Relaxed structures from a DFT study of these cases:
- a 2-atom Mo cluster on α-cristobalite SiO2(101) with 2.4 OSiMe3 and 2.4 OH per nm²
- a single Mo adatom on α-cristobalite SiO2(101) with 2.4 OSiMe3 and 2.4 OH per nm²
- a 3-atom Mo cluster on α-cristobalite SiO2(101) with 2.4 OSiMe3 and 2.4 OH per nm²
- a 4-atom Mo cluster on α-cristobalite SiO2(101) with 2.4 OSiMe3 and 2.4 OH per nm²
- a 5-atom Mo cluster on α-cristobalite SiO2(101) with 2.4 OSiMe3 and 2.4 OH per nm²
- a 6-atom Mo cluster on α-cristobalite SiO2(101) with 2.4 OSiMe3 and 2.4 OH per nm²

They can include metastable forms and reference structures, such as a clean host or a free molecule. Learned potentials proposed many of the starting structures, and made any amorphous part.

A slab (C12H48Mo4O64Si36), relaxed in r2SCAN+rVV10 with the first 40 atoms held:
164
Lattice="12.8567 0 0 -2.0524 12.6918 0 0 0 30.6" pbc="T T F"
H 7.08 2.814 2
H 3.353 5.987 2
H -0.375 9.16 2
H 8.755 12.333 2
H 1.73 0.184 2.474
H 10.859 3.357 2.474
H 7.132 6.53 2.474
H 3.405 9.703 2.474
O 5.86 1.102 3.332
O 2.133 4.275 3.332
O 11.262 7.448 3.332
O 7.535 10.621 3.332
Si 6.589 2.542 3.355
Si 2.862 5.715 3.355
Si -0.866 8.888 3.355
Si 8.264 12.061 3.355
Si 2.254 0.294 3.843
O 9.266 0.518 3.774
Si 11.383 3.467 3.843
O 5.539 3.691 3.774
Si 7.656 6.64 3.843
O 1.812 6.864 3.774
Si 3.929 9.813 3.843
O 10.942 10.037 3.774
O 0 2.816 3.898
O 9.129 5.989 3.898
O 5.402 9.162 3.898
O 1.675 12.335 3.898
Si 5.232 0.017 4.345
O 2.383 1.84 4.29
Si 1.505 3.19 4.345
O 11.512 5.013 4.29
Si 10.634 6.363 4.345
O 7.785 8.186 4.29
Si 6.907 9.536 4.345
O 4.058 11.358 4.29
O 7.806 2.577 4.414
O 4.078 5.75 4.414
O 0.351 8.923 4.414
O 9.48 12.096 4.414
Si 9.102 1.723 4.833
Si 5.376 4.893 4.846
Si 1.648 8.069 4.84
O 10.412 2.667 4.867
O 6.682 5.845 4.864
O 2.957 9.015 4.865
Si 10.779 11.232 4.855
O -0.776 12.192 4.865
O 1.569 3.842 5.827
O 10.669 6.996 5.833
O 6.942 10.156 5.844
O 5.241 0.596 5.854
O 8.858 1.134 6.31
O 5.188 4.3 6.334
O 1.418 7.484 6.321
O 10.603 10.625 6.344
O 0.474 1.906 7.139
O 9.544 5.088 7.205
O 5.807 8.26 7.23
Si 1.114 3.388 7.305
Si 10.213 6.558 7.317
Si 6.473 9.729 7.33
Si 4.815 0.202 7.366
O 2.117 11.415 7.376
O 11.074 0.614 7.625
Si 9.572 1.187 7.748
O 3.599 6.913 7.691
O 7.343 3.765 7.795
Si 5.839 4.352 7.811
Si 2.105 7.52 7.779
Si -1.627 10.676 7.839
O 3.731 1.27 7.899
O -0.026 4.381 7.875
O 9.119 7.595 7.895
O -0.129 10.089 7.872
O 5.383 10.773 7.906
Si 12.56 0.917 8.147
O 6.12 0.295 8.315
O 9.684 2.696 8.322
O 2.342 3.42 8.342
Si 8.853 4.083 8.271
O 11.483 6.572 8.312
Si 5.071 7.249 8.259
O -1.556 12.227 8.323
O 5.917 5.876 8.365
O 2.187 9.012 8.389
O 7.715 9.75 8.358
Si 1.366 10.42 8.419
O 1.23 6.577 8.746
O 8.728 0.265 8.751
O 4.936 3.461 8.794
Si -0.117 5.692 8.821
O 10.3 9.781 8.812
Si 5.308 12.096 8.837
Si 3.602 2.547 8.876
Si 8.962 8.872 8.882
O 12.565 1.622 9.641
H 11.95 2.341 9.829
O 8.95 4.689 9.769
O 5.032 7.871 9.758
H 4.601 8.723 9.88
O 1.409 11.077 9.883
H 8.427 5.467 9.981
O 3.376 2.092 10.396
O -0.306 5.25 10.357
H -0.204 8.305 10.419
O 8.72 8.349 10.381
O 5.128 11.689 10.382
H 0.653 11.059 10.518
H 7.594 2.055 10.594
H 5.868 1.783 10.857
H 10.99 7.921 10.932
H 3.81 5.098 11.056
H 6.735 6.052 11.075
C -0.818 7.913 11.235
C 6.854 1.685 11.31
Mo 0.181 0.141 11.366
H 0.866 3.49 11.448
H 6.432 9.943 11.369
H 2.122 6.861 11.541
H 5.232 4.184 11.557
H 9.698 0.278 11.651
Si -0.243 6.206 11.721
C 4.194 4.409 11.812
Si 7.983 8.057 11.842
Si 5.196 12.615 11.763
Si 3.233 2.813 11.89
C 7.394 6.292 11.915
Mo 11.114 10.273 11.932
H 8.185 5.544 11.988
H 5.591 8.573 12.091
C 6.511 9.158 12.12
H 6.902 2.341 12.183
H -0.606 8.521 12.155
C 1.424 3.012 12.253
C 1.484 6.482 12.343
C 6.947 12.636 12.446
H 0.975 2.02 12.465
H 3.037 11.728 12.516
H 10.482 5.334 12.588
H 4.192 4.934 12.771
H 1.96 5.604 12.77
H 6.779 6.192 12.814
H 7.221 11.634 12.8
Mo 9.543 12.278 12.775
C 4.039 11.785 12.949
C 11.505 5.39 12.965
H 3.508 0.703 13.102
H 1.441 7.256 13.116
H 6.582 9.627 13.104
H 4.381 10.763 13.125
C 3.912 1.715 13.223
H 4.997 1.658 13.248
H 1.267 3.58 13.173
H 11.839 4.367 13.155
H 10.115 7.733 13.151
C 9.225 8.357 13.195
H 9.509 9.438 13.244
H 9.045 0.649 13.284
Mo -0.733 11.475 13.32
H 11.494 5.925 13.917
H 3.97 12.293 13.912
H 3.566 2.086 14.192
H 8.751 8.164 14.164

A slab (C12H48Mo4O64Si36), relaxed in r2SCAN+rVV10 with the first 40 atoms held:
164
Lattice="12.8567 0 0 -2.0524 12.6918 0 0 0 30.6" pbc="T T F"
H 7.08 2.814 2
H 3.353 5.987 2
H -0.375 9.16 2
H 8.755 12.333 2
H 1.73 0.184 2.474
H 10.859 3.357 2.474
H 7.132 6.53 2.474
H 3.405 9.703 2.474
O 5.86 1.102 3.332
O 2.133 4.275 3.332
O 11.262 7.448 3.332
O 7.535 10.621 3.332
Si 6.589 2.542 3.355
Si 2.862 5.715 3.355
Si -0.866 8.888 3.355
Si 8.264 12.061 3.355
Si 2.254 0.294 3.843
O 9.266 0.518 3.774
Si 11.383 3.467 3.843
O 5.539 3.691 3.774
Si 7.656 6.64 3.843
O 1.812 6.864 3.774
Si 3.929 9.813 3.843
O 10.942 10.037 3.774
O 0 2.816 3.898
O 9.129 5.989 3.898
O 5.402 9.162 3.898
O 1.675 12.335 3.898
Si 5.232 0.017 4.345
O 2.383 1.84 4.29
Si 1.505 3.19 4.345
O 11.512 5.013 4.29
Si 10.634 6.363 4.345
O 7.785 8.186 4.29
Si 6.907 9.536 4.345
O 4.058 11.358 4.29
O 7.806 2.577 4.414
O 4.078 5.75 4.414
O 0.351 8.923 4.414
O 9.48 12.096 4.414
Si 9.105 1.723 4.832
Si 5.378 4.893 4.848
Si 1.647 8.067 4.84
Si 10.777 11.233 4.847
O 10.41 2.673 4.866
O 6.681 5.849 4.865
O 2.955 9.015 4.866
O -0.778 12.192 4.868
O 5.261 0.626 5.839
O 1.543 3.806 5.839
O 10.688 7 5.833
O 6.926 10.175 5.841
O 8.896 1.116 6.304
O 5.211 4.307 6.343
O 1.418 7.468 6.317
O 10.58 10.598 6.322
O 9.552 5.157 7.264
Si 10.231 6.62 7.333
O 5.784 8.338 7.275
Si 6.467 9.799 7.346
Si 4.803 0.289 7.353
O 0.422 2.016 7.397
Si 1.104 3.477 7.354
O 2.068 11.523 7.378
O 11.095 0.574 7.683
Si 9.613 1.207 7.742
O 3.6 6.916 7.684
O 3.746 1.41 7.83
O 7.367 3.807 7.831
Si 5.87 4.407 7.817
Si 2.124 7.569 7.764
O -0.1 10.064 7.764
Si -1.575 10.704 7.773
O 0.011 4.55 7.855
O 9.138 7.691 7.859
O 5.394 10.851 7.944
O -1.472 12.248 8.225
O 6.091 0.361 8.325
Si 12.553 0.895 8.296
O 9.74 2.735 8.252
O 2.369 3.564 8.348
Si 8.888 4.104 8.297
O 5.953 5.944 8.332
Si 5.058 7.289 8.269
O 2.277 9.092 8.274
O 11.476 6.676 8.358
O 7.735 9.825 8.351
Si 1.37 10.443 8.367
O 8.707 0.359 8.754
Si 3.615 2.655 8.847
O 4.957 3.558 8.833
O 1.224 6.735 8.805
O 10.355 9.852 8.822
Si -0.103 5.814 8.856
Si 8.987 8.949 8.858
Si 5.293 12.187 8.858
O 8.999 4.639 9.823
O 4.979 7.875 9.783
O 12.412 1.408 9.856
H 4.445 8.663 9.926
O 1.29 10.976 9.879
H 12.433 2.357 10.033
H 8.368 5.295 10.134
O 3.361 2.135 10.34
H 7.417 2.321 10.437
O -0.266 5.297 10.372
O 8.841 8.481 10.388
H 0.361 10.945 10.361
O 5.13 11.863 10.427
H 6.74 6.244 10.664
H -0.209 8.328 10.665
H 10.97 7.798 10.916
H 5.865 1.819 11.092
H 6.269 9.827 11.081
Mo 10.794 10.575 11.116
H 9.79 1.316 11.187
H 7.929 12.221 11.167
C 6.932 1.87 11.306
C -0.9 7.861 11.375
H 3.898 5.002 11.456
H 1.021 3.666 11.578
C 7.163 6.465 11.646
Si 7.649 0.192 11.669
C 9.518 0.388 11.699
H 2.102 6.795 11.708
Mo 10.148 12.491 11.701
H 5.313 4.025 11.837
Si -0.275 6.166 11.805
Si 7.96 8.148 11.777
Si 3.248 2.661 11.906
H 7.846 5.669 11.959
C 6.727 9.502 12.013
C 4.27 4.202 12.102
H 0.928 1.978 12.169
H 7.086 2.546 12.152
Mo -0.091 12.181 12.221
H 4.328 0.456 12.328
C 1.456 2.944 12.273
H 6.316 6.432 12.337
H -0.947 8.514 12.26
H 10.469 5.121 12.508
C 1.439 6.406 12.486
H 7.247 10.357 12.452
H 9.885 0.421 12.734
H 5.929 9.196 12.695
C 11.469 5.206 12.942
H 1.891 5.51 12.905
C 3.875 1.235 12.956
H 11.851 4.192 13.082
H 4.237 4.57 13.132
H 3.973 11.728 13.145
H 9.799 7.286 13.228
C 9.112 8.131 13.228
H 1.29 3.288 13.296
H 1.389 7.162 13.275
H 9.702 9.061 13.27
C 4.957 12.185 13.269
H 3.093 0.784 13.613
Mo -1.387 11.369 13.637
H 4.657 1.54 13.655
H 5.627 11.431 13.679
H 11.383 5.67 13.926
H 6.916 0.29 14.011
H 8.514 8.081 14.144

A slab (C12H48Mo4O64Si36), relaxed in r2SCAN+rVV10 with the first 40 atoms held:
164
Lattice="12.8567 0 0 -2.0524 12.6918 0 0 0 30.6" pbc="T T F"
H 7.08 2.814 2
H 3.353 5.987 2
H -0.375 9.16 2
H 8.755 12.333 2
H 1.73 0.184 2.474
H 10.859 3.357 2.474
H 7.132 6.53 2.474
H 3.405 9.703 2.474
O 5.86 1.102 3.332
O 2.133 4.275 3.332
O 11.262 7.448 3.332
O 7.535 10.621 3.332
Si 6.589 2.542 3.355
Si 2.862 5.715 3.355
Si -0.866 8.888 3.355
Si 8.264 12.061 3.355
Si 2.254 0.294 3.843
O 9.266 0.518 3.774
Si 11.383 3.467 3.843
O 5.539 3.691 3.774
Si 7.656 6.64 3.843
O 1.812 6.864 3.774
Si 3.929 9.813 3.843
O 10.942 10.037 3.774
O 0 2.816 3.898
O 9.129 5.989 3.898
O 5.402 9.162 3.898
O 1.675 12.335 3.898
Si 5.232 0.017 4.345
O 2.383 1.84 4.29
Si 1.505 3.19 4.345
O 11.512 5.013 4.29
Si 10.634 6.363 4.345
O 7.785 8.186 4.29
Si 6.907 9.536 4.345
O 4.058 11.358 4.29
O 7.806 2.577 4.414
O 4.078 5.75 4.414
O 0.351 8.923 4.414
O 9.48 12.096 4.414
Si 9.109 1.722 4.84
Si 5.377 4.893 4.847
Si 1.649 8.068 4.837
Si 10.778 11.233 4.847
O 10.411 2.677 4.865
O 6.681 5.847 4.866
O 2.955 9.018 4.866
O -0.779 12.196 4.869
O 5.245 0.635 5.839
O 1.503 3.798 5.848
O 10.659 7.019 5.822
O 6.931 10.17 5.839
O 8.961 1.115 6.325
O 5.186 4.3 6.334
O 1.438 7.461 6.311
O 10.587 10.598 6.319
O 9.595 5.104 7.222
O 5.812 8.293 7.249
Si 4.789 0.258 7.346
Si 10.218 6.592 7.314
Si 6.473 9.765 7.336
O 2.047 11.488 7.306
O 0.473 1.963 7.424
Si 1.12 3.448 7.376
O 7.379 3.775 7.735
O 3.629 6.897 7.685
O 11.119 0.601 7.838
Si 9.615 1.198 7.798
Si 5.877 4.362 7.795
Si 2.154 7.546 7.753
O -0.104 10.012 7.777
Si -1.598 10.62 7.789
O 3.726 1.343 7.887
O 9.094 7.6 7.891
O 5.386 10.805 7.925
O 0.012 4.474 7.951
O 6.082 0.304 8.309
Si 12.629 0.843 8.336
O 9.711 2.72 8.328
O 2.417 3.556 8.318
Si 8.872 4.098 8.266
O 5.971 5.891 8.335
O 11.499 6.671 8.289
Si 5.099 7.249 8.26
O 2.293 9.07 8.273
O 7.734 9.793 8.342
Si 1.379 10.413 8.32
O -1.472 12.155 8.292
O 8.692 0.313 8.763
O 5 3.48 8.809
Si -0.107 5.817 8.848
O 1.248 6.693 8.771
O 10.328 9.762 8.785
Si 3.627 2.625 8.874
Si 8.968 8.892 8.863
Si 5.28 12.132 8.853
O 8.903 4.706 9.767
O 5.051 7.835 9.773
O 1.361 10.961 9.837
O -0.144 1.266 9.942
H 4.615 8.681 9.919
H 8.346 5.465 9.964
H -0.342 2.179 10.186
H -0.266 8.519 10.206
H 0.53 11.371 10.205
O 3.333 2.176 10.376
O -0.328 5.464 10.403
O 8.723 8.414 10.377
O 5.085 11.754 10.402
H 7.413 2.214 10.596
H 5.768 1.722 11.012
H 11.035 8.262 10.996
H 3.904 5.093 11.145
C -0.74 8.199 11.134
H 6.768 6.101 11.202
H 6.305 9.933 11.197
H 9.754 0.625 11.27
H 0.921 3.832 11.332
C 6.8 1.734 11.366
H 2.205 7.082 11.363
H 5.256 4.099 11.685
Si -0.168 6.512 11.694
Mo -1.429 12.634 11.743
Si 7.415 0.021 11.752
Si 7.951 8.178 11.823
Si 3.156 2.827 11.916
C 4.221 4.369 11.902
H -0.353 8.876 11.931
H 8.301 5.692 12.022
C 7.465 6.393 11.995
C 6.462 9.259 12.038
C 9.243 0.128 12.098
C 1.359 3.289 12.17
C 1.597 6.765 12.215
H 5.557 8.663 12.165
H 6.843 2.366 12.257
H 7.681 11.857 12.25
H 0.767 2.384 12.371
Mo 11.061 10.394 12.413
Mo 0.606 12.35 12.465
H 10.582 5.756 12.73
H 2.069 5.894 12.66
H 4.205 4.873 12.872
H 6.914 6.275 12.932
H 1.617 7.578 12.948
H 6.589 9.875 12.93
H 3.371 11.774 12.873
H 9.419 0.724 12.998
C 3.55 1.541 13.143
H 1.257 3.911 13.062
C 11.622 5.836 13.056
H 10.127 8.181 13.154
C 9.139 8.651 13.19
C 4.415 11.945 13.152
H 4.621 1.369 13.298
H 11.951 4.838 13.348
H 9.216 9.761 13.325
H 4.825 10.982 13.452
H 1.144 10.784 13.579
H 11.658 6.474 13.942
Mo -0.616 11.063 14.048
H 4.41 12.598 14.028
H 3.113 1.825 14.108
H 8.707 8.351 14.151

A slab (C12H48Mo4O64Si36), relaxed in PBEsol with the first 40 atoms held:
164
Lattice="12.8567 0 0 -2.0524 12.6918 0 0 0 30.6" pbc="T T F"
H 7.08 2.814 2
H 3.353 5.987 2
H -0.375 9.16 2
H 8.755 12.333 2
H 1.73 0.184 2.474
H 10.859 3.357 2.474
H 7.132 6.53 2.474
H 3.405 9.703 2.474
O 5.86 1.102 3.332
O 2.133 4.275 3.332
O 11.262 7.448 3.332
O 7.535 10.621 3.332
Si 6.589 2.542 3.355
Si 2.862 5.715 3.355
Si -0.866 8.888 3.355
Si 8.264 12.061 3.355
Si 2.254 0.294 3.843
O 9.266 0.518 3.774
Si 11.383 3.467 3.843
O 5.539 3.691 3.774
Si 7.656 6.64 3.843
O 1.812 6.864 3.774
Si 3.929 9.813 3.843
O 10.942 10.037 3.774
O 0 2.816 3.898
O 9.129 5.989 3.898
O 5.402 9.162 3.898
O 1.675 12.335 3.898
Si 5.232 0.017 4.345
O 2.383 1.84 4.29
Si 1.505 3.19 4.345
O 11.512 5.013 4.29
Si 10.634 6.363 4.345
O 7.785 8.186 4.29
Si 6.907 9.536 4.345
O 4.058 11.358 4.29
O 7.806 2.577 4.414
O 4.078 5.75 4.414
O 0.351 8.923 4.414
O 9.48 12.096 4.414
Si 9.104 1.727 4.835
Si 1.64 8.058 4.836
O 10.419 2.667 4.882
Si 5.378 4.891 4.86
O 6.689 5.846 4.882
O 2.954 9.011 4.883
Si 10.773 11.211 4.933
O -0.775 12.181 4.866
O 1.646 3.943 5.793
O 10.705 6.969 5.847
O 5.3 0.606 5.86
O 6.903 10.132 5.875
O 8.811 1.183 6.33
O 1.352 7.363 6.272
O 5.19 4.313 6.367
O 10.568 10.676 6.463
O 0.046 2.422 7.007
O 5.483 8.313 7.133
O 9.579 4.988 7.188
Si 1.039 3.684 7.267
Si 10.132 6.517 7.283
Si 6.313 9.697 7.321
Si 4.786 0.339 7.372
O 1.898 11.651 7.414
O 11.035 0.669 7.647
O 8.867 7.45 7.685
Si 2.028 7.58 7.717
Si 9.524 1.223 7.772
O 3.788 1.527 7.793
O 0.103 4.881 7.811
O 3.421 6.751 7.794
O -0.17 9.994 7.786
O -1.281 12.655 7.783
Si 12.549 1.148 7.912
O 7.279 3.839 7.946
Si 5.782 4.456 7.873
O 2.348 9.149 7.941
O 5.279 10.794 7.936
Si -1.644 10.783 8.042
Si 4.888 7.289 8.247
Si 1.327 10.392 8.23
O 6.038 0.318 8.414
O 2.186 3.472 8.388
Si 8.826 4.126 8.351
O 5.869 6.006 8.36
O 11.252 6.713 8.444
O 9.579 2.689 8.469
O 7.464 9.53 8.456
O 8.702 0.24 8.748
Si 8.755 8.603 8.822
O 10.085 9.549 8.799
Si 3.518 2.685 8.884
O 4.802 3.684 8.908
Si -0.207 6.031 8.904
O 1.014 7.107 8.895
Si 5.255 12.117 8.879
O -0.072 1.625 9.514
O 4.799 7.987 9.721
H 4.765 8.958 9.742
O 9.001 4.836 9.803
H 8.764 5.784 9.881
O 1.692 10.588 9.866
H 12.04 1.975 10.03
Mo -1.334 12.269 10.017
O 8.507 7.847 10.256
H 1.968 9.743 10.28
O 3.301 2.075 10.356
O -0.341 5.483 10.419
O 5.172 11.739 10.459
Mo 9.86 10.87 10.575
H 8.207 12.364 10.717
H 8.45 2.085 10.796
H 6.139 5.881 10.884
H 6.31 9.694 11.143
Mo 0.475 11.613 11.277
H 6.782 1.93 11.399
H 0.757 3.355 11.471
H -0.177 8.464 11.462
C 7.831 1.654 11.597
H 10.92 7.941 11.568
H 7.539 5.147 11.711
C 6.837 5.994 11.726
Si 7.668 7.659 11.716
C 7.808 12.093 11.732
Si 5.959 12.496 11.74
Mo -1.252 10.26 11.86
Si 2.878 2.129 11.96
Si -0.326 6.059 11.978
H 2.048 6.726 11.982
C -0.934 7.841 12.029
C 6.393 8.994 11.986
H 8.02 11.034 12.011
H 0.474 1.694 12.106
H 5.404 8.532 12.131
C 1.094 2.605 12.203
H 3.998 4.35 12.228
H 10.383 0.03 12.472
H 8.128 2.131 12.546
H 10.395 4.924 12.45
C 1.414 6.106 12.637
H 5.086 3.023 12.672
C 4.042 3.374 12.736
H 1.872 5.111 12.711
H 6.25 5.929 12.659
H 4.086 0.04 12.834
C 3.077 0.503 12.882
H 6.641 9.571 12.889
H 11.77 3.946 13.017
C 11.376 4.971 12.95
H 0.148 12.348 12.969
H -0.96 8.134 13.103
H 0.951 3.009 13.219
H 9.586 6.961 13.211
C 8.825 7.752 13.176
H 9.322 8.739 13.223
H 4.754 10.88 13.21
C 5.105 11.919 13.295
H 4.228 12.559 13.488
H 1.423 6.562 13.641
H 3.807 3.533 13.802
H 2.958 0.775 13.95
H 11.23 5.347 13.976
H 8.196 7.652 14.079
H 5.766 11.987 14.174

A slab (C12H48Mo4O64Si36), relaxed in rev-vdW-DF2 with the first 40 atoms held:
164
Lattice="12.8567 0 0 -2.0524 12.6918 0 0 0 30.6" pbc="T T F"
H 7.08 2.814 2
H 3.353 5.987 2
H -0.375 9.16 2
H 8.755 12.333 2
H 1.73 0.184 2.474
H 10.859 3.357 2.474
H 7.132 6.53 2.474
H 3.405 9.703 2.474
O 5.86 1.102 3.332
O 2.133 4.275 3.332
O 11.262 7.448 3.332
O 7.535 10.621 3.332
Si 6.589 2.542 3.355
Si 2.862 5.715 3.355
Si -0.866 8.888 3.355
Si 8.264 12.061 3.355
Si 2.254 0.294 3.843
O 9.266 0.518 3.774
Si 11.383 3.467 3.843
O 5.539 3.691 3.774
Si 7.656 6.64 3.843
O 1.812 6.864 3.774
Si 3.929 9.813 3.843
O 10.942 10.037 3.774
O 0 2.816 3.898
O 9.129 5.989 3.898
O 5.402 9.162 3.898
O 1.675 12.335 3.898
Si 5.232 0.017 4.345
O 2.383 1.84 4.29
Si 1.505 3.19 4.345
O 11.512 5.013 4.29
Si 10.634 6.363 4.345
O 7.785 8.186 4.29
Si 6.907 9.536 4.345
O 4.058 11.358 4.29
O 7.806 2.577 4.414
O 4.078 5.75 4.414
O 0.351 8.923 4.414
O 9.48 12.096 4.414
Si 9.101 1.725 4.841
Si 1.641 8.059 4.842
O 10.416 2.666 4.886
Si 5.377 4.889 4.866
O 6.692 5.845 4.893
O 2.957 9.012 4.887
Si 10.778 11.219 4.936
O -0.767 12.182 4.877
O 1.639 3.901 5.808
O 5.297 0.606 5.859
O 10.69 6.963 5.857
O 6.899 10.14 5.877
O 8.775 1.176 6.33
O 1.36 7.384 6.289
O 5.179 4.311 6.374
O 10.593 10.693 6.476
O 5.45 8.309 7.113
O -0.278 2.788 7.159
O 9.585 4.97 7.237
Si 0.971 3.825 7.276
Si 10.108 6.514 7.295
Si 6.273 9.702 7.31
Si 4.721 0.373 7.355
O 1.776 11.708 7.4
O 11.029 0.702 7.616
O 3.771 1.616 7.72
O 0.256 5.205 7.699
O 8.808 7.425 7.673
Si 2.027 7.641 7.735
Si 9.499 1.196 7.77
O -0.167 9.837 7.785
O 0.89 0.507 7.91
Si 5.759 4.463 7.887
O 3.39 6.759 7.857
O 2.413 9.214 7.871
O 5.216 10.792 7.906
Si 12.449 1.412 7.995
O 7.253 3.831 7.979
Si -1.664 10.597 8.061
Si 1.31 10.385 8.184
Si 4.878 7.295 8.257
O 5.962 0.317 8.419
O 2.089 3.512 8.413
Si 8.807 4.103 8.388
O 5.874 6.022 8.357
O 9.533 2.653 8.507
O 11.208 6.778 8.472
O 7.422 9.532 8.459
O 8.66 0.201 8.729
Si 3.447 2.727 8.844
Si 8.685 8.566 8.822
O 10.041 9.488 8.812
O 4.729 3.741 8.916
Si -0.193 6.183 8.898
Si 5.189 12.11 8.86
O 0.981 7.326 8.955
O 12.472 1.75 9.661
O 4.843 8.012 9.729
H 4.62 8.958 9.753
O 1.627 10.581 9.835
Mo -1.426 12.326 9.845
O 8.981 4.808 9.85
H 8.747 5.754 9.932
H 11.653 2.004 10.12
O 3.26 2.065 10.306
O 8.449 7.824 10.265
H 1.805 9.727 10.288
O -0.295 5.5 10.361
O 5.093 11.737 10.444
Mo 9.717 10.975 10.52
H 8.212 2.181 10.745
H 8.068 12.55 10.72
H 6.049 5.88 10.881
H 6.497 1.914 11.129
H 6.309 9.746 11.141
Mo 0.364 11.687 11.177
H 10.797 7.861 11.42
H -0.345 8.459 11.365
C 7.527 1.732 11.478
H 0.77 3.418 11.472
C 6.716 6.018 11.742
Si 7.592 7.667 11.726
C 7.673 12.33 11.742
Si 5.795 12.595 11.716
H 7.409 5.166 11.783
Mo -1.389 10.397 11.809
Si 2.925 2.261 11.918
Si -0.384 6.061 11.931
C -1.078 7.813 11.913
H 3.972 4.518 12.009
H 1.972 6.782 11.955
C 6.387 9.07 12
H 7.968 11.317 12.092
H 0.523 1.79 12.161
C 1.14 2.701 12.217
H 5.382 8.665 12.192
H 10.348 4.875 12.312
H 10.199 0.348 12.439
H 7.661 2.27 12.431
H 5.139 3.266 12.459
H 4.164 0.123 12.59
C 4.09 3.576 12.568
H 6.096 5.989 12.653
C 1.333 6.219 12.655
C 3.22 0.643 12.833
C 11.311 4.919 12.845
H 11.71 3.897 12.899
H 1.819 5.258 12.857
H 6.692 9.657 12.879
H 0.273 12.598 12.927
H -1.16 8.139 12.968
H 1.023 3.131 13.225
H 9.485 6.889 13.221
C 8.744 7.697 13.202
H 4.553 10.992 13.167
H 9.257 8.667 13.296
C 4.985 11.994 13.296
H 3.906 3.788 13.633
H 1.292 6.787 13.599
H 4.177 12.677 13.597
H 3.292 0.879 13.911
H 11.128 5.267 13.873
H 8.099 7.576 14.091
H 5.704 11.948 14.128
